Relaxed surfaces of Sr2CaTi3O9 (P4/mmm)

Miller indices refer to the conventional cell with roughly a = 3.9 Å, c = 11.8 Å. A slab's termination, or an adsorbate's site, needn't be the most stable one. Unless it was free, the lattice is the bulk crystal's, which may come from another functional.

A (110) slab (4 Ca, 36 O, 8 Sr and 12 Ti atoms), relaxed in r2SCAN with the first 24 atoms held:
60
Lattice="5.4994 0 0 0 11.6613 0 0 0 26.3988" pbc="T T F"
Ca 0 0 11.825
O 2.75 0 11.825
Ti 2.75 1.91 11.825
Sr 0 3.869 11.825
O 2.75 3.872 11.825
Ti 2.75 5.831 11.825
Sr 0 7.793 11.825
O 2.75 7.789 11.825
Ti 2.75 9.751 11.825
O 1.375 1.891 13.199
O 4.125 1.891 13.199
O 1.375 5.831 13.199
O 4.125 5.831 13.199
O 1.375 9.77 13.199
O 4.125 9.77 13.199
O 0 0 14.574
Ca 2.75 0 14.574
Ti 0 1.91 14.574
O 0 3.872 14.574
Sr 2.75 3.869 14.574
Ti 0 5.831 14.574
O 0 7.789 14.574
Sr 2.75 7.793 14.574
Ti 0 9.751 14.574
O 3.899 5.831 8
O 1.706 1.777 8.113
O 1.706 9.885 8.113
O 5.147 0 8.86
O 0.048 3.844 9.002
Sr 2.76 3.858 9.038
O 0.048 7.817 9.002
Sr 2.76 7.803 9.038
Ti 0.248 1.861 9.061
Ti 5.274 5.831 9.078
Ti 0.248 9.8 9.061
Ca 2.86 0 9.224
O 3.854 1.951 10.276
O 1.608 5.831 10.257
O 3.854 9.71 10.276
O 4.337 5.831 10.624
O 1.087 1.763 10.668
O 1.087 9.898 10.668
O 3.836 1.763 15.73
O 3.836 9.898 15.73
O 1.588 5.831 15.775
O 1.104 1.951 16.123
O 4.357 5.831 16.142
O 1.104 9.71 16.123
Ca 0.111 0 17.174
Ti 2.997 1.861 17.338
Ti 2.524 5.831 17.321
Ti 2.997 9.8 17.338
O 2.798 3.844 17.397
Sr 0.01 3.858 17.361
Sr 0.01 7.803 17.361
O 2.798 7.817 17.397
O 2.398 0 17.538
O 4.456 1.777 18.285
O 4.456 9.885 18.285
O 1.149 5.831 18.399

A (103) slab (4 Ca, 36 O, 8 Sr and 12 Ti atoms), relaxed in r2SCAN with the first 24 atoms held:
60
Lattice="3.8887 0 0 0 16.4948 0 0 0 26.4439" pbc="T T F"
Sr 0 2.759 11.847
Ca 0 8.244 11.834
O 0 10.956 11.797
Ti 1.944 10.969 11.81
Sr 0 13.729 11.821
O 0 16.492 11.834
Ti 1.944 16.492 11.834
O 0 5.532 11.871
Ti 1.944 5.519 11.858
O 1.944 1.381 13.219
O 1.944 4.157 13.246
O 1.944 6.869 13.209
O 1.944 9.581 13.172
O 1.944 12.357 13.198
O 1.944 15.116 13.209
O 0 8.206 14.547
Sr 0 0.009 14.596
O 0 2.782 14.62
Ti 1.944 2.769 14.607
Ca 0 5.494 14.583
Ti 1.944 8.219 14.56
Sr 0 10.979 14.57
O 0 13.741 14.583
Ti 1.944 13.741 14.583
O 1.944 1.122 8.025
O 1.944 6.696 8.083
O 1.944 11.915 8.134
O 0 2.961 8.923
O 0 13.853 8.875
Ti 1.944 2.53 9.045
O 0 8.525 9.009
Ti 1.944 13.407 9.019
Sr 0 5.485 9.088
Ti 1.944 8.106 9.109
Sr 0 16.406 9.076
Ca 0 10.876 9.194
O 1.944 9.928 10.246
O 1.944 4.395 10.319
O 1.944 15.335 10.32
O 1.944 1.608 10.611
O 1.944 12.603 10.637
O 1.944 7.21 10.695
O 1.944 4.445 15.7
O 1.944 9.844 15.788
O 1.944 15.371 15.831
O 1.944 1.669 16.141
O 1.944 7.099 16.103
O 1.944 12.615 16.113
Ca 0 2.643 17.235
Ti 1.944 5.209 17.333
Sr 0 8.166 17.327
Sr 0 13.717 17.341
Ti 1.944 10.765 17.357
Ti 1.944 16.329 17.388
O 0 0.286 17.488
O 0 5.628 17.493
O 0 11.191 17.479
O 1.944 3.697 18.208
O 1.944 9.363 18.384
O 1.944 14.93 18.416

A (001) slab (1 Ca, 9 O, 2 Sr and 3 Ti atoms), relaxed in r2SCAN with the first 5 atoms held:
15
Lattice="3.8887 0 0 0 3.8887 0 0 0 25.1023" pbc="T T F"
Sr 0 0 11.624
O 1.944 1.944 11.62
O 1.944 0 13.601
O 0 1.944 13.601
Ti 1.944 1.944 13.583
O 1.944 1.944 7.686
Sr 0 0 7.883
O 1.944 0 9.638
O 0 1.944 9.638
Ti 1.944 1.944 9.602
O 1.944 1.944 15.535
Ca 0 0 15.739
Ti 1.944 1.944 17.328
O 1.944 0 17.395
O 0 1.944 17.395

A (100) slab (3 Ca, 27 O, 6 Sr and 9 Ti atoms), relaxed in r2SCAN with the first 15 atoms held:
45
Lattice="3.8887 0 0 0 11.6613 0 0 0 25.1216" pbc="T T F"
Ca 0 0 11.589
O 1.944 1.891 11.589
Sr 0 3.869 11.589
O 1.944 5.831 11.589
Sr 0 7.793 11.589
O 1.944 9.77 11.589
O 1.944 0 13.533
O 0 1.891 13.533
Ti 1.944 1.91 13.533
O 1.944 3.872 13.533
O 0 5.831 13.533
Ti 1.944 5.831 13.533
O 1.944 7.789 13.533
O 0 9.77 13.533
Ti 1.944 9.751 13.533
O 1.944 1.93 7.687
O 1.944 5.831 7.662
O 1.944 9.731 7.687
Sr 0 3.854 7.852
Sr 0 7.807 7.852
Ca 0 0 8.082
O 1.944 0 9.602
O 0 1.878 9.63
Ti 1.944 1.929 9.585
O 1.944 3.876 9.623
O 0 5.831 9.605
Ti 1.944 5.831 9.565
O 1.944 7.786 9.623
Ti 1.944 9.733 9.585
O 0 9.783 9.63
O 1.944 1.95 15.51
O 1.944 5.831 15.514
O 1.944 9.711 15.51
Sr 0 3.875 15.587
Sr 0 7.786 15.587
Ca 0 0 15.831
Ti 1.944 1.955 17.329
Ti 1.944 5.831 17.347
Ti 1.944 9.706 17.329
O 1.944 0 17.369
O 0 1.902 17.408
O 1.944 3.88 17.442
O 0 5.831 17.439
O 1.944 7.781 17.442
O 0 9.759 17.408

A (001) slab (2 Ca, 18 O, 4 Sr and 6 Ti atoms), relaxed in r2SCAN with the first 16 atoms held:
30
Lattice="3.8887 0 0 0 7.7773 0 0 0 27.0613" pbc="T T F"
O 1.944 0 11.639
O 0 1.944 11.639
Ti 1.944 1.944 11.621
O 1.944 3.889 11.639
O 0 5.833 11.639
Ti 1.944 5.833 11.621
Ca 0 0 13.531
O 1.944 1.944 13.531
Ca 0 3.889 13.531
O 1.944 5.833 13.531
O 1.944 0 15.422
O 0 1.944 15.422
Ti 1.944 1.944 15.44
O 1.944 3.889 15.422
O 0 5.833 15.422
Ti 1.944 5.833 15.44
O 0 1.473 7.588
Ti 1.944 1.976 7.797
O 1.944 3.663 7.809
Sr 0 4.16 9.527
O 1.944 1.692 9.596
O 1.944 5.926 9.716
Sr 0 7.729 9.805
O 1.944 2.037 17.345
Sr 0 3.84 17.256
Sr 0 0.271 17.535
O 1.944 5.581 17.466
Ti 1.944 5.865 19.265
O 1.944 7.552 19.252
O 0 5.361 19.473

A (110) slab (6 Ca, 54 O, 12 Sr and 18 Ti atoms), relaxed in r2SCAN with the first 36 atoms held:
90
Lattice="5.4994 0 0 0 11.6613 0 0 0 31.8982" pbc="T T F"
O 1.375 1.891 13.199
O 4.125 1.891 13.199
O 1.375 5.831 13.199
O 4.125 5.831 13.199
O 1.375 9.77 13.199
O 4.125 9.77 13.199
O 0 0 14.574
Ca 2.75 0 14.574
Ti 0 1.91 14.574
O 0 3.872 14.574
Sr 2.75 3.869 14.574
Ti 0 5.831 14.574
O 0 7.789 14.574
Sr 2.75 7.793 14.574
Ti 0 9.751 14.574
O 1.375 1.891 15.949
O 4.125 1.891 15.949
O 1.375 5.831 15.949
O 4.125 5.831 15.949
O 1.375 9.77 15.949
O 4.125 9.77 15.949
Ca 0 0 17.324
O 2.75 0 17.324
Ti 2.75 1.91 17.324
Sr 0 3.869 17.324
O 2.75 3.872 17.324
Ti 2.75 5.831 17.324
Sr 0 7.793 17.324
O 2.75 7.789 17.324
Ti 2.75 9.751 17.324
O 1.375 1.891 18.699
O 4.125 1.891 18.699
O 1.375 5.831 18.699
O 4.125 5.831 18.699
O 1.375 9.77 18.699
O 4.125 9.77 18.699
O 3.941 5.831 7.988
O 1.728 1.771 8.121
O 1.728 9.89 8.121
O 5.127 0 8.793
O 0.078 3.828 9.037
Sr 2.776 3.863 9.007
O 0.078 7.833 9.037
Sr 2.776 7.798 9.007
Ti 0.271 1.83 9.073
Ti 5.29 5.831 9.102
Ti 0.271 9.831 9.073
Ca 2.872 0 9.23
O 1.615 5.831 10.225
O 3.879 1.984 10.272
O 3.879 9.677 10.272
O 4.33 5.831 10.626
O 1.12 1.658 10.674
O 1.12 10.003 10.674
O 2.909 0 11.85
Ti 2.797 1.906 11.794
Sr 5.497 3.831 11.829
O 2.688 3.87 11.8
Ti 2.698 5.831 11.8
O 2.688 7.791 11.8
Sr 5.497 7.831 11.829
Ti 2.797 9.756 11.794
Ca 0.045 0 12.039
Ca 2.794 0 19.859
O 0.159 0 20.049
Ti 0.047 1.906 20.104
Sr 2.747 3.831 20.07
O 5.438 3.87 20.098
Ti 5.447 5.831 20.098
Sr 2.747 7.831 20.07
O 5.438 7.791 20.098
Ti 0.047 9.756 20.104
O 3.869 1.658 21.224
O 3.869 10.003 21.224
O 1.581 5.831 21.272
O 1.13 1.984 21.627
O 1.13 9.677 21.627
O 4.365 5.831 21.674
Ca 0.122 0 22.668
Ti 3.02 1.83 22.825
Ti 2.541 5.831 22.796
Ti 3.02 9.831 22.825
O 2.827 3.828 22.861
Sr 0.026 3.863 22.891
Sr 0.026 7.798 22.891
O 2.827 7.833 22.861
O 2.378 0 23.105
O 4.477 1.771 23.777
O 4.477 9.89 23.777
O 1.191 5.831 23.911

A (201) slab (8 Ca, 72 O, 16 Sr and 24 Ti atoms), relaxed in r2SCAN with the first 44 atoms held:
120
Lattice="7.7783 0 0 0 23.649 0 0 0 23.073" pbc="T T F"
O 1.945 7.364 10.263
O 5.834 7.364 10.263
Sr 0 19.192 10.263
Sr 3.889 19.192 10.263
O 0 9.319 10.589
Ti 1.945 9.3 10.586
O 3.889 9.319 10.589
Ti 5.834 9.3 10.586
O 1.945 21.143 10.589
O 5.834 21.143 10.589
O 1.945 11.185 10.9
O 5.834 11.185 10.9
Ca 0 23.009 10.9
Ca 3.889 23.009 10.9
O 1.945 1.226 11.211
O 5.834 1.226 11.211
O 0 13.051 11.211
Ti 1.945 13.069 11.214
O 3.889 13.051 11.211
Ti 5.834 13.069 11.214
Sr 0 3.178 11.536
Sr 3.889 3.178 11.536
O 1.945 15.006 11.537
O 5.834 15.006 11.537
O 1.945 5.113 11.859
O 5.834 5.113 11.859
O 0 16.937 11.859
Ti 1.945 16.937 11.859
O 3.889 16.937 11.859
Ti 5.834 16.937 11.859
Sr 0 7.048 12.181
Sr 3.889 7.048 12.181
O 1.945 18.869 12.181
O 5.834 18.869 12.181
O 1.945 8.999 12.507
O 5.834 8.999 12.507
O 0 20.824 12.507
Ti 1.945 20.805 12.504
O 3.889 20.824 12.507
Ti 5.834 20.805 12.504
Ca 0 10.865 12.818
Ca 3.889 10.865 12.818
O 1.945 22.69 12.818
O 5.834 22.69 12.818
O 1.957 15.718 7.841
O 4.055 17.396 7.793
O 7.689 17.46 7.813
Sr 0.012 3.96 7.93
O 1.752 5.928 7.983
O 6.035 5.926 7.99
Ti 1.917 17.431 8.041
Ti 5.834 17.819 8.103
O 2.026 19.548 8.334
O 5.813 19.555 8.413
Sr 0.007 7.725 8.536
Sr 3.889 7.724 8.505
O 1.967 9.669 8.723
O 5.809 9.653 8.721
O 0.013 21.39 8.726
O 3.939 21.525 8.744
Ti 1.886 21.336 8.769
Ti 5.788 21.524 8.82
O 1.898 23.338 8.985
O 5.959 23.356 8.997
O 0.014 1.745 9.107
O 3.911 1.538 9.34
Ca 3.87 11.426 9.342
Ca 0.017 11.452 9.349
O 5.847 13.331 9.337
Ti 1.96 1.455 9.442
O 1.938 13.21 9.367
Ti 5.795 1.536 9.466
O 1.941 3.512 9.503
O 5.861 3.503 9.516
Sr 0.086 15.186 9.538
Sr 3.811 15.195 9.509
Ti 1.996 5.408 9.69
Ti 5.802 5.437 9.704
O 5.852 17.189 9.814
O 3.896 5.551 9.925
O 1.945 17.334 9.884
O 0.002 5.401 9.995
O 3.892 0.926 13
O 0.006 0.78 13.151
O 5.836 12.61 13.176
O 1.97 12.734 13.218
Ti 1.919 0.947 13.358
Ti 5.877 0.973 13.369
Sr 3.976 14.834 13.51
Sr 7.701 14.819 13.541
O 1.992 2.865 13.55
O 5.808 2.857 13.564
Ti 1.906 4.842 13.614
Ti 5.851 4.925 13.638
O 1.952 16.649 13.748
O 5.828 16.767 13.702
O 0.023 4.789 13.772
Sr 3.893 18.613 13.924
Sr 7.775 18.605 13.926
O 3.898 4.653 13.994
O 2.021 6.705 14.06
O 5.816 6.71 14.069
Ti 1.891 8.561 14.268
Ti 5.781 8.759 14.321
Ca 7.772 22.31 14.35
O 0.047 8.587 14.354
O 3.908 8.709 14.356
O 1.892 20.477 14.373
O 5.881 20.477 14.372
Ca 3.901 22.468 14.352
O 1.915 10.478 14.723
O 5.944 10.516 14.8
O 2.236 0.447 15.05
Ti 1.947 12.213 14.96
Ti 5.799 12.591 15.017
O 5.554 0.441 15.054
Sr 3.901 2.4 15.159
O 3.805 12.581 15.227
O 5.847 14.31 15.19
O 0.184 12.675 15.253

A (201) slab (8 Ca, 72 O, 16 Sr and 24 Ti atoms), relaxed in r2SCAN with the first 68 atoms held:
120
Lattice="7.7783 0 0 0 23.649 0 0 0 23.073" pbc="T T F"
O 4.055 17.396 6.543
O 1.957 15.718 6.591
O 7.689 17.46 6.563
Sr 0.012 3.96 6.68
O 1.752 5.928 6.733
O 6.035 5.926 6.74
Ti 1.917 17.431 6.791
Ti 5.834 17.819 6.853
O 2.026 19.548 7.084
O 5.813 19.555 7.163
Sr 0.007 7.725 7.286
Sr 3.889 7.724 7.255
O 1.967 9.669 7.473
O 5.809 9.653 7.471
Ti 1.886 21.336 7.519
O 0.013 21.39 7.476
O 3.939 21.525 7.494
Ti 5.788 21.524 7.57
O 1.898 23.338 7.735
O 5.959 23.356 7.747
O 0.014 1.745 7.857
O 3.911 1.538 8.09
Ca 3.87 11.426 8.092
Ca 0.017 11.452 8.099
O 1.938 13.21 8.117
O 5.847 13.331 8.087
Ti 1.96 1.455 8.192
Ti 5.795 1.536 8.216
O 1.941 3.512 8.253
O 5.861 3.503 8.266
Sr 0.086 15.186 8.288
Sr 3.811 15.195 8.259
Ti 1.996 5.408 8.44
Ti 5.802 5.437 8.454
O 5.852 17.189 8.564
O 1.945 17.334 8.634
O 0.002 5.401 8.745
O 3.896 5.551 8.675
O 1.945 7.364 9.013
O 5.834 7.364 9.013
Sr 0 19.192 9.013
Sr 3.889 19.192 9.013
O 0 9.319 9.339
Ti 1.945 9.3 9.336
O 3.889 9.319 9.339
Ti 5.834 9.3 9.336
O 1.945 21.143 9.339
O 5.834 21.143 9.339
O 1.945 11.185 9.65
O 5.834 11.185 9.65
Ca 0 23.009 9.65
Ca 3.889 23.009 9.65
O 1.945 1.226 9.961
O 5.834 1.226 9.961
O 0 13.051 9.961
Ti 1.945 13.069 9.964
O 3.889 13.051 9.961
Ti 5.834 13.069 9.964
Sr 0 3.178 10.286
Sr 3.889 3.178 10.286
O 1.945 15.006 10.287
O 5.834 15.006 10.287
O 1.945 5.113 10.609
O 5.834 5.113 10.609
O 0 16.937 10.609
Ti 1.945 16.937 10.609
O 3.889 16.937 10.609
Ti 5.834 16.937 10.609
O 5.9 18.902 10.783
Sr 3.89 6.999 10.896
Sr 7.759 6.97 10.863
O 1.88 18.883 10.91
O 1.94 8.729 11.25
O 0.001 20.999 11.199
O 5.841 8.993 11.339
O 3.888 20.628 11.344
Ti 1.947 20.801 11.349
Ti 5.825 20.794 11.344
O 2.18 22.686 11.483
O 5.617 22.673 11.495
O 3.896 1.065 11.81
Ca 7.602 10.721 11.848
O 0.006 0.607 11.858
Ca 4.052 10.755 11.874
O 5.845 12.572 11.959
Ti 1.918 0.912 12.079
Ti 5.874 0.933 12.094
O 1.947 13.085 12.075
Sr 3.952 14.78 12.224
Sr 7.723 14.79 12.231
O 1.906 2.839 12.326
O 5.899 2.831 12.336
Ti 1.894 4.808 12.369
Ti 5.854 4.867 12.383
O 0.011 4.802 12.495
O 1.962 16.682 12.509
O 5.821 16.833 12.458
O 3.907 4.573 12.699
Sr 3.885 18.506 12.664
Sr 7.773 18.56 12.658
O 2.031 6.623 12.929
O 5.792 6.666 12.865
Ti 1.912 8.479 13.009
Ti 5.793 8.633 13.133
O 1.926 10.55 13.095
Ca 3.888 22.468 13.118
O 0.046 8.582 13.197
O 3.884 8.667 13.195
O 1.778 20.543 13.182
O 5.994 20.471 13.162
Ca 7.772 22.285 13.189
O 5.882 10.45 13.561
Ti 1.942 12.229 13.65
O 2.195 0.381 13.775
O 5.592 0.374 13.783
Ti 5.843 12.579 13.801
Sr 3.898 2.367 13.894
O 5.828 14.295 13.949
O 0.115 12.511 14.014
O 3.797 12.462 13.982

A (201) slab (8 Ca, 72 O, 16 Sr and 24 Ti atoms), relaxed in r2SCAN with the first 68 atoms held:
120
Lattice="7.7783 0 0 0 23.649 0 0 0 23.073" pbc="T T F"
O 3.805 12.581 6.596
O 0.184 12.675 6.57
O 5.847 14.31 6.633
Sr 3.901 2.4 6.664
O 2.236 0.447 6.773
O 5.554 0.441 6.769
Ti 5.799 12.591 6.806
Ti 1.947 12.213 6.863
O 5.944 10.516 7.023
O 1.915 10.478 7.1
O 0.047 8.587 7.469
O 3.908 8.709 7.467
Ti 5.781 8.759 7.502
O 1.892 20.477 7.45
O 5.881 20.477 7.451
Ca 7.772 22.31 7.473
Ca 3.901 22.468 7.471
Ti 1.891 8.561 7.555
O 3.898 4.653 7.829
O 2.021 6.705 7.763
O 5.816 6.71 7.754
Sr 3.893 18.613 7.899
Sr 7.775 18.605 7.897
O 0.023 4.789 8.051
O 1.952 16.649 8.075
O 5.828 16.767 8.121
Ti 1.906 4.842 8.209
Ti 5.851 4.925 8.185
O 1.992 2.865 8.273
O 5.808 2.857 8.259
Sr 3.976 14.834 8.313
Sr 7.701 14.819 8.282
Ti 1.919 0.947 8.465
Ti 5.877 0.973 8.454
O 5.836 12.61 8.647
O 1.97 12.734 8.605
O 0.006 0.78 8.672
O 3.892 0.926 8.823
Ca 0 10.865 9.005
Ca 3.889 10.865 9.005
O 1.945 22.69 9.005
O 5.834 22.69 9.005
O 1.945 8.999 9.316
O 5.834 8.999 9.316
O 0 20.824 9.316
Ti 1.945 20.805 9.319
O 3.889 20.824 9.316
Ti 5.834 20.805 9.319
Sr 0 7.048 9.642
Sr 3.889 7.048 9.642
O 1.945 18.869 9.642
O 5.834 18.869 9.642
O 1.945 5.113 9.964
O 5.834 5.113 9.964
O 0 16.937 9.964
Ti 1.945 16.937 9.964
O 3.889 16.937 9.964
Ti 5.834 16.937 9.964
Sr 0 3.178 10.287
Sr 3.889 3.178 10.287
O 1.945 15.006 10.286
O 5.834 15.006 10.286
O 1.945 1.226 10.612
O 5.834 1.226 10.612
O 0 13.051 10.612
Ti 1.945 13.069 10.609
O 3.889 13.051 10.612
Ti 5.834 13.069 10.609
O 1.977 11.147 10.709
O 5.803 11.177 10.912
Ca 3.818 23.125 10.894
Ca 7.77 23.006 10.956
O 3.89 9.305 11.236
Ti 1.946 9.296 11.336
O 7.776 9.407 11.254
O 1.921 21.124 11.291
O 5.88 21.267 11.261
Ti 5.83 9.295 11.364
O 5.887 7.382 11.537
O 1.902 7.409 11.568
Sr 0.047 19.219 11.669
Sr 3.808 19.242 11.672
O 0.006 5.392 11.841
O 3.894 5.602 11.894
O 5.847 17.127 12.042
O 1.943 17.362 11.954
Ti 1.993 5.415 12.125
Ti 5.804 5.444 12.099
O 1.964 3.534 12.337
O 5.843 3.521 12.32
Sr 0.055 15.205 12.259
Sr 3.839 15.208 12.277
Ti 1.946 1.477 12.383
Ti 5.786 1.546 12.362
Ca 3.832 11.467 12.449
O 3.903 1.548 12.458
Ca 0.043 11.507 12.455
O 1.936 13.101 12.459
O 5.855 13.345 12.489
O 0.02 1.785 12.695
O 1.892 23.366 12.842
O 5.964 23.416 12.927
Ti 5.782 21.569 13.025
O 1.98 9.768 13.128
Ti 1.876 21.364 13.105
O 3.935 21.541 13.128
O 5.789 9.588 13.188
O 0.01 21.425 13.186
Sr 7.775 7.716 13.312
Sr 3.904 7.69 13.36
O 5.811 19.551 13.356
O 2.007 19.57 13.531
Ti 5.829 17.82 13.72
O 1.762 5.951 13.835
O 6.019 5.951 13.82
Ti 1.928 17.409 13.798
Sr 0.005 3.977 13.894
O 1.947 15.694 13.951
O 4.027 17.428 14.037
O 7.683 17.478 14.025

A (201) slab with F added as an adsorbate (8 Ca, 1 F, 72 O, 16 Sr and 24 Ti atoms, net moment 0.3 μB), relaxed in r2SCAN with the first 68 atoms held:
121
Lattice="7.7783 0 0 0 23.649 0 0 0 23.073" pbc="T T F"
O 4.055 17.396 6.543
O 1.957 15.718 6.591
O 7.689 17.46 6.563
Sr 0.012 3.96 6.68
O 1.752 5.928 6.733
O 6.035 5.926 6.74
Ti 1.917 17.431 6.791
Ti 5.834 17.819 6.853
O 2.026 19.548 7.084
O 5.813 19.555 7.163
Sr 0.007 7.725 7.286
Sr 3.889 7.724 7.255
O 1.967 9.669 7.473
O 5.809 9.653 7.471
Ti 1.886 21.336 7.519
O 0.013 21.39 7.476
O 3.939 21.525 7.494
Ti 5.788 21.524 7.57
O 1.898 23.338 7.735
O 5.959 23.356 7.747
O 0.014 1.745 7.857
O 3.911 1.538 8.09
Ca 3.87 11.426 8.092
Ca 0.017 11.452 8.099
O 1.938 13.21 8.117
O 5.847 13.331 8.087
Ti 1.96 1.455 8.192
Ti 5.795 1.536 8.216
O 1.941 3.512 8.253
O 5.861 3.503 8.266
Sr 0.086 15.186 8.288
Sr 3.811 15.195 8.259
Ti 1.996 5.408 8.44
Ti 5.802 5.437 8.454
O 5.852 17.189 8.564
O 1.945 17.334 8.634
O 0.002 5.401 8.745
O 3.896 5.551 8.675
O 1.945 7.364 9.013
O 5.834 7.364 9.013
Sr 0 19.192 9.013
Sr 3.889 19.192 9.013
O 0 9.319 9.339
Ti 1.945 9.3 9.336
O 3.889 9.319 9.339
Ti 5.834 9.3 9.336
O 1.945 21.143 9.339
O 5.834 21.143 9.339
O 1.945 11.185 9.65
O 5.834 11.185 9.65
Ca 0 23.009 9.65
Ca 3.889 23.009 9.65
O 1.945 1.226 9.961
O 5.834 1.226 9.961
O 0 13.051 9.961
Ti 1.945 13.069 9.964
O 3.889 13.051 9.961
Ti 5.834 13.069 9.964
Sr 0 3.178 10.286
Sr 3.889 3.178 10.286
O 1.945 15.006 10.287
O 5.834 15.006 10.287
O 1.945 5.113 10.609
O 5.834 5.113 10.609
O 0 16.937 10.609
Ti 1.945 16.937 10.609
O 3.889 16.937 10.609
Ti 5.834 16.937 10.609
O 5.904 18.917 10.781
Sr 3.9 7.038 10.917
Sr 7.776 7.008 10.889
O 1.869 18.917 10.868
O 7.776 21.026 11.194
O 1.939 8.937 11.321
O 5.844 8.978 11.325
O 3.889 20.635 11.344
Ti 1.946 20.796 11.352
Ti 5.829 20.796 11.359
O 2.178 22.693 11.468
O 5.6 22.683 11.48
O 3.889 1.066 11.81
Ca 3.96 10.847 11.812
Ca 7.693 10.842 11.81
O 7.776 0.613 11.851
O 1.949 12.543 11.933
O 5.834 12.518 11.915
Ti 1.912 0.919 12.082
Ti 5.865 0.926 12.101
O 1.902 2.835 12.321
O 5.873 2.829 12.334
Ti 1.911 4.841 12.372
Ti 5.869 4.864 12.382
Sr 3.905 14.796 12.388
Sr 7.762 14.81 12.399
O 0.004 4.788 12.504
O 1.96 16.797 12.485
O 5.822 16.846 12.468
O 3.882 4.583 12.708
Sr 3.885 18.506 12.666
Sr 0.001 18.555 12.658
O 1.988 6.646 12.882
O 5.785 6.637 12.877
Ti 1.945 8.576 13.075
Ti 5.839 8.646 13.115
Ca 3.877 22.466 13.116
O 0.009 8.534 13.191
O 3.879 8.588 13.179
O 5.999 20.494 13.168
O 1.776 20.555 13.181
Ca 0.014 22.293 13.199
O 1.93 10.416 13.612
O 5.853 10.395 13.608
Ti 1.94 12.272 13.694
Ti 5.829 12.512 13.748
O 2.181 0.373 13.775
O 5.585 0.371 13.786
O 0.029 12.344 13.832
O 3.866 12.325 13.833
Sr 3.884 2.371 13.9
O 5.835 14.243 13.959
F 1.954 14.256 13.99

A (201) slab with F added as an adsorbate (8 Ca, 1 F, 72 O, 16 Sr and 24 Ti atoms, net moment 0.3 μB), relaxed in r2SCAN with the first 68 atoms held:
121
Lattice="7.7783 0 0 0 23.649 0 0 0 23.073" pbc="T T F"
O 3.805 12.581 6.596
O 0.184 12.675 6.57
O 5.847 14.31 6.633
Sr 3.901 2.4 6.664
O 2.236 0.447 6.773
O 5.554 0.441 6.769
Ti 5.799 12.591 6.806
Ti 1.947 12.213 6.863
O 5.944 10.516 7.023
O 1.915 10.478 7.1
O 0.047 8.587 7.469
O 3.908 8.709 7.467
Ti 5.781 8.759 7.502
O 1.892 20.477 7.45
O 5.881 20.477 7.451
Ca 7.772 22.31 7.473
Ca 3.901 22.468 7.471
Ti 1.891 8.561 7.555
O 3.898 4.653 7.829
O 2.021 6.705 7.763
O 5.816 6.71 7.754
Sr 3.893 18.613 7.899
Sr 7.775 18.605 7.897
O 0.023 4.789 8.051
O 1.952 16.649 8.075
O 5.828 16.767 8.121
Ti 1.906 4.842 8.209
Ti 5.851 4.925 8.185
O 1.992 2.865 8.273
O 5.808 2.857 8.259
Sr 3.976 14.834 8.313
Sr 7.701 14.819 8.282
Ti 1.919 0.947 8.465
Ti 5.877 0.973 8.454
O 5.836 12.61 8.647
O 1.97 12.734 8.605
O 0.006 0.78 8.672
O 3.892 0.926 8.823
Ca 0 10.865 9.005
Ca 3.889 10.865 9.005
O 1.945 22.69 9.005
O 5.834 22.69 9.005
O 1.945 8.999 9.316
O 5.834 8.999 9.316
O 0 20.824 9.316
Ti 1.945 20.805 9.319
O 3.889 20.824 9.316
Ti 5.834 20.805 9.319
Sr 0 7.048 9.642
Sr 3.889 7.048 9.642
O 1.945 18.869 9.642
O 5.834 18.869 9.642
O 1.945 5.113 9.964
O 5.834 5.113 9.964
O 0 16.937 9.964
Ti 1.945 16.937 9.964
O 3.889 16.937 9.964
Ti 5.834 16.937 9.964
Sr 0 3.178 10.287
Sr 3.889 3.178 10.287
O 1.945 15.006 10.286
O 5.834 15.006 10.286
O 1.945 1.226 10.612
O 5.834 1.226 10.612
O 0 13.051 10.612
Ti 1.945 13.069 10.609
O 3.889 13.051 10.612
Ti 5.834 13.069 10.609
O 1.91 11.147 10.693
Ca 3.838 23.225 10.845
O 5.854 11.181 10.898
Ca 0.177 23.198 10.941
O 3.887 9.384 11.186
O 7.775 9.349 11.284
O 1.948 21.077 11.303
O 5.797 21.227 11.282
Ti 1.961 9.301 11.353
Ti 5.827 9.285 11.386
O 5.817 7.394 11.542
O 1.963 7.413 11.561
Sr 3.836 19.239 11.642
Sr 0.064 19.242 11.656
O 7.762 5.477 11.848
O 3.903 5.535 11.89
O 5.825 17.131 12.041
O 1.945 17.368 11.952
Ti 2.01 5.409 12.094
O 1.865 3.546 12.15
Ti 5.841 5.418 12.153
Sr 0.049 15.207 12.264
Sr 3.831 15.196 12.272
Ti 5.85 1.547 12.358
O 3.895 1.59 12.421
O 5.904 3.507 12.38
Ca 0.062 11.495 12.438
Ti 2.041 1.509 12.537
O 7.73 1.619 12.513
Ca 3.872 11.461 12.472
O 1.947 13.104 12.454
O 5.835 13.348 12.488
O 1.931 23.324 12.781
Ti 5.857 21.565 13.028
O 5.794 23.402 12.98
O 1.996 9.787 13.126
Ti 1.976 21.374 13.105
O 5.74 9.623 13.188
O 3.879 21.458 13.249
O 7.749 21.479 13.183
Sr 0.015 7.668 13.318
Sr 3.921 7.63 13.384
O 5.823 19.551 13.377
O 1.927 19.569 13.56
Ti 5.827 17.819 13.721
O 1.789 5.915 13.817
O 5.974 6.009 13.838
Ti 1.942 17.407 13.796
O 1.934 15.692 13.948
Sr 0.186 3.823 13.967
O 3.994 17.456 14.028
O 7.66 17.46 14.019
F 1.788 2.103 14.392
